Relaxed crystal structures

SiCCl3F3 (C2/m), relaxed in r2SCAN+D4:
{"group": "C2/m", "cell": {"a": 11.701, "b": 9.276, "c": 6.139, "beta": 93.73}, "sites": [["Si", "4i", 0.191, 0, 0.1787], ["C", "4i", 0.3529, 0, 0.2595], ["Cl", "4i", 0.1711, 0, 0.8501], ["Cl", "8j", 0.1247, 0.1798, 0.3044], ["F", "4i", 0.3729, 0, 0.479], ["F", "8j", 0.0946, 0.383, 0.8171]]}

SiH3F (Pnma), relaxed in r2SCAN+D4:
{"group": "Pnma", "cell": {"a": 8.567, "b": 6.752, "c": 4.448}, "sites": [["Si", "4c", 0.1885, 0.25, 0.2227], ["H", "4c", 0.1808, 0.25, 0.5538], ["H", "8d", 0.1212, 0.0681, 0.0928], ["F", "4c", 0.3711, 0.25, 0.1314]]}

Si(CN)F3 (R3m), relaxed in r2SCAN+D4:
{"group": "R3m", "cell": {"a": 7.775, "c": 4.984}, "sites": [["Si", "3a", 0, 0, 0], ["C", "3a", 0, 0, 0.3941], ["N", "3a", 0, 0, 0.6244], ["F", "9b", 0.1179, 0.8821, 0.9981]]}

SiH2F2·H2O (Cc), relaxed in r2SCAN+D4:
{"group": "Cc", "cell": {"a": 9.782, "b": 4.635, "c": 7.809, "beta": 114.37}, "sites": [["Si", "4a", 0, 0.322, 0], ["F", "4a", 0.1609, 0.33, 0.961], ["F", "4a", 0.9941, 0.6686, 0.007], ["O", "4a", 0.8198, 0.3349, 0.0517], ["H", "4a", 0.073, 0.1731, 0.1808], ["H", "4a", 0.9105, 0.1812, 0.8204], ["H", "4a", 0.7573, 0.5071, 0.0063], ["H", "4a", 0.756, 0.1637, 0.0145]]}

SiNH6F2 (P-3), relaxed in r2SCAN+D4:
{"group": "P-3", "cell": {"a": 4.505, "c": 11.032}, "sites": [["N", "2c", 0, 0, 0.0655], ["H", "6g", 0.1295, 0.2598, 0.0925], ["F", "2d", "1/3", "2/3", 0.0981], ["Si", "2d", "1/3", "2/3", 0.3434], ["F", "2d", "1/3", "2/3", 0.4886], ["H", "6g", 0.6585, 0.6922, 0.3044]]}

SiH2F2·H2O (P21), relaxed in r2SCAN+D4:
{"group": "P2_1", "cell": {"a": 7.882, "b": 5.439, "c": 4.534, "beta": 101.64}, "sites": [["Si", "2a", 0.3025, 0.5, 0.2217], ["F", "2a", 0.365, 0.7846, 0.3418], ["F", "2a", 0.1285, 0.6029, -0.0041], ["O", "2a", 0.2182, 0.1744, 1.0478], ["H", "2a", 0.2723, 0.4112, 0.5119], ["H", "2a", 0.4538, 0.4481, 0.0902], ["H", "2a", 0.2799, 0.0327, 1.1528], ["H", "2a", 0.0953, 0.1436, 1.0345]]}

SiH5F3 (P1), relaxed in r2SCAN+D3:
{"group": "P1", "cell": {"a": 5.082, "b": 4.742, "c": 6.655, "alpha": 82.71, "beta": 68.56, "gamma": 127.2}, "sites": [["Si", "1a", 0, 0, 0], ["F", "1a", 0.9547, 0.869, 0.2614], ["F", "1a", 0.3115, 0.8404, 0.4252], ["F", "1a", 0.0048, 0.1465, 0.6258], ["H", "1a", 0.1709, 0.8643, 0.3729], ["H", "1a", 0.1182, 0.4104, 0.5491], ["H", "1a", 0.3594, 0.105, 0.8204], ["H", "1a", 0.0425, 0.3409, 0.9674], ["H", "1a", 0.6243, 0.6305, 1.0515]]}

(H3O)SiH3F2 (P1), relaxed in r2SCAN+D3:
{"group": "P1", "cell": {"a": 4.448, "b": 4.352, "c": 7.248, "alpha": 72.8, "beta": 107.31, "gamma": 60.93}, "sites": [["Si", "1a", 0, 0, 0], ["F", "1a", 0.0917, 0.7897, 0.3033], ["F", "1a", 0.9107, 0.1835, 0.7275], ["O", "1a", 0.2599, 0.1027, 0.5138], ["H", "1a", 1.1272, 0.1274, 0.6057], ["H", "1a", 0.1906, 0.3778, 0.4209], ["H", "1a", 0.1861, -0.0104, 0.4212], ["H", "1a", 1.0175, 0.3154, 1.0257], ["H", "1a", 0.3844, 0.5902, 1.0979], ["H", "1a", 0.6147, 0.0701, 0.9277]]}

(H3O)SiH3F2 (R3), relaxed in r2SCAN+D3:
{"group": "R3", "cell": {"a": 4.282, "c": 17.533}, "sites": [["O", "3a", 0, 0, 0], ["H", "9b", 0.1326, 0.2655, 0.0135], ["F", "3a", "1/3", "2/3", 0.031], ["Si", "3a", "1/3", "2/3", 0.1754], ["F", "3a", "1/3", "2/3", 0.2679], ["H", "9b", 0.6653, 0.6665, 0.1542]]}

(H3O)SiH3F2 (P1), relaxed in r2SCAN+D4:
{"group": "P1", "cell": {"a": 8.296, "b": 4.232, "c": 7.015, "alpha": 59.77, "beta": 90.21, "gamma": 80.78}, "sites": [["Si", "1a", 0.101, 0.839, 0.323], ["Si", "1a", 0.6177, 0.4719, 0.4335], ["F", "1a", -0.0685, -0.0242, 0.0899], ["F", "1a", 0.2527, 0.7465, 0.525], ["F", "1a", 0.5247, 0.7062, 0.982], ["F", "1a", 0.6561, 0.4077, 0.678], ["O", "1a", 0.3668, 0.3163, 0.9189], ["O", "1a", 0.8162, -0.3413, 0.9136], ["H", "1a", 0.2127, 0.7055, 1.2056], ["H", "1a", -0.1349, 0.3859, 0.9815], ["H", "1a", 0.3173, 0.4746, 0.7606], ["H", "1a", 0.8696, -0.2293, 0.9887], ["H", "1a", 0.4339, 0.0741, 0.9437], ["H", "1a", 0.6934, 0.6844, 0.9344], ["H", "1a", 0.0644, 0.2378, 0.2495], ["H", "1a", 0.4774, 0.2918, 0.4448], ["H", "1a", 0.9989, 0.589, 0.4814], ["H", "1a", 0.5833, 0.8787, 0.284], ["H", "1a", 0.7662, 0.2947, 0.383], ["H", "1a", 0.4376, 0.4673, -0.0504]]}

SiH2F2·H2O (P21), relaxed in r2SCAN+D4:
{"group": "P2_1", "cell": {"a": 5.88, "b": 4.59, "c": 6.553, "beta": 103.04}, "sites": [["Si", "2a", 0.2759, 0, 0.6895], ["F", "2a", 0.3397, -0.0168, 0.4622], ["F", "2a", 0.2634, 0.3424, 0.7279], ["O", "2a", 0.1305, -0.0029, 0.0269], ["H", "2a", 0.4782, 0.8751, 0.8349], ["H", "2a", 0.0438, 0.8681, 0.6513], ["H", "2a", 0.0366, 0.8177, 0.0153], ["H", "2a", 0.2254, -0.001, 0.1682]]}

SiH3F3·H2O (P21), relaxed in r2SCAN+D3:
{"group": "P2_1", "cell": {"a": 7.961, "b": 4.545, "c": 7.359, "beta": 121.06}, "sites": [["Si", "2a", 0.2218, 0.089, 0.8208], ["F", "2a", 0.3092, 0.1525, 0.6612], ["F", "2a", 0.1963, 0.4281, 0.8625], ["F", "2a", 0.359, 0.848, 0.4144], ["O", "2a", 0.1091, 0.0116, 0.025], ["H", "2a", 0.3972, 0.9497, 0.9938], ["H", "2a", 0.0383, 0.9452, 0.6648], ["H", "2a", 0.0227, 0.8387, -0.0144], ["H", "2a", 0.2133, 0.9696, 0.1721], ["H", "2a", 0.3495, 0.9672, 0.5158]]}

SiH4F2·H2O (P21), relaxed in r2SCAN+D4:
{"group": "P2_1", "cell": {"a": 7.999, "b": 4.466, "c": 7.517, "beta": 118.24}, "sites": [["Si", "2a", 0.2268, 0.089, 0.8159], ["F", "2a", 0.3135, 0.175, 0.6588], ["H", "2a", 0.2092, 0.3938, 0.8794], ["F", "2a", 0.3624, 0.8845, 0.4057], ["O", "2a", 0.1052, -0.0116, 0.0289], ["H", "2a", 0.3831, 0.9031, 0.9626], ["H", "2a", 0.05, 0.9364, 0.6741], ["H", "2a", 0.0294, 0.8028, 0.9977], ["H", "2a", 0.2054, 0.9634, 0.1688], ["H", "2a", 0.3535, 1.0018, 0.5071]]}

SiH3F3·H2O (P21), relaxed in r2SCAN+D4:
{"group": "P2_1", "cell": {"a": 5.898, "b": 4.591, "c": 7.986, "beta": 106.72}, "sites": [["Si", "2a", 0.4422, 0.8325, 0.7489], ["F", "2a", 0.6419, 0.8546, 0.9385], ["F", "2a", 0.4188, 0.4889, 0.7194], ["F", "2a", 0.0714, 0.8681, 0.1235], ["O", "2a", 0.1141, 0.832, 0.4785], ["H", "2a", 0.026, 0.0103, 0.4889], ["H", "2a", 0.126, 0.8331, 0.3597], ["H", "2a", 0.0861, 0.3569, 0.9502], ["H", "2a", 0.236, 0.9545, 0.7902], ["H", "2a", 0.5598, -0.0352, 0.6296]]}

SiH3F3·H2O (P21), relaxed in r2SCAN:
{"group": "P2_1", "cell": {"a": 6.262, "b": 4.614, "c": 8.093, "beta": 110.82}, "sites": [["Si", "2a", 0.4397, 0.8325, 0.7466], ["F", "2a", 0.6511, 0.8571, 0.9364], ["F", "2a", 0.4175, 0.4894, 0.7213], ["F", "2a", 0.0697, 0.8633, 0.1315], ["O", "2a", 0.1093, 0.8229, 0.4819], ["H", "2a", 0.0242, -0.0012, 0.4896], ["H", "2a", 0.1165, 0.8258, 0.3637], ["H", "2a", 0.084, 0.357, 0.9476], ["H", "2a", 0.2544, 0.9559, 0.7941], ["H", "2a", 0.5367, 0.9639, 0.6246]]}
